Relaxed point defects in Na4Ag2Li3Mg3Te8 (P1)

Each is one defect in a periodic cell, named by the atoms that it adds and removes. Nearby atoms may have rearranged, and its site needn't be the most stable one. Unless it was free, the lattice is the bulk crystal's, which may come from another functional.

One Na vacancy (Ag6Li9Mg9Na11Te24), relaxed in r2SCAN:
59
Lattice="4.5214 7.9052 7.7042 -9.0956 -0.0169 7.7543 22.6798 7.8535 15.4186" pbc="T T T"
Mg 2.264 1.364 2.846
Ag 4.567 2.607 4.673
Li -0.063 2.686 4.778
Te -2.279 1.3 5.764
Na 6.789 3.9 7.746
Na -2.282 3.89 7.762
Na 11.322 3.944 7.784
Na 2.275 3.971 7.787
Te -4.559 2.598 9.592
Te -0.007 2.614 9.707
Te 2.307 6.612 9.715
Te 6.745 6.581 9.717
Te 11.353 6.601 9.707
Li 4.496 5.154 10.601
Ag 9.06 5.238 10.634
Li 13.576 5.155 10.596
Ag 0.04 5.259 10.663
Mg 6.81 6.521 12.537
Mg 15.892 6.516 12.546
Mg 2.22 6.586 12.511
Mg 11.302 6.579 12.506
Mg -2.304 6.555 12.603
Te 6.751 9.192 13.407
Te -4.574 5.203 13.495
Te 4.506 5.229 13.487
Te 11.346 9.198 13.451
Te -0.026 5.247 13.583
Te 9.07 5.235 13.571
Na -0.015 7.892 15.476
Na 4.466 7.909 15.457
Na 9.12 7.887 15.468
Na 13.547 7.885 15.456
Na 18.25 7.895 15.47
Te 9.061 10.5 17.298
Te 18.136 10.515 17.276
Te 13.572 10.49 17.394
Te 22.647 10.497 17.382
Te 11.36 6.536 17.47
Te 6.755 6.561 17.47
Li 20.355 9.223 18.34
Mg 6.814 9.254 18.331
Mg 15.894 9.254 18.321
Li 11.284 9.22 18.382
Li 2.193 9.25 18.378
Ag 18.138 10.449 20.121
Ag 9.11 10.473 20.134
Li 13.533 10.549 20.221
Li 4.458 10.564 20.234
Te 6.765 9.168 21.171
Te 11.337 9.169 21.199
Te 15.818 9.17 21.15
Te 18.107 13.126 21.174
Te 22.67 13.132 21.276
Na 11.338 11.727 23.179
Na 15.822 11.773 23.214
Te 20.371 14.462 25.171
Li 18.1 12.999 26.058
Ag 13.607 13.085 26.124
Mg 15.848 14.45 27.993
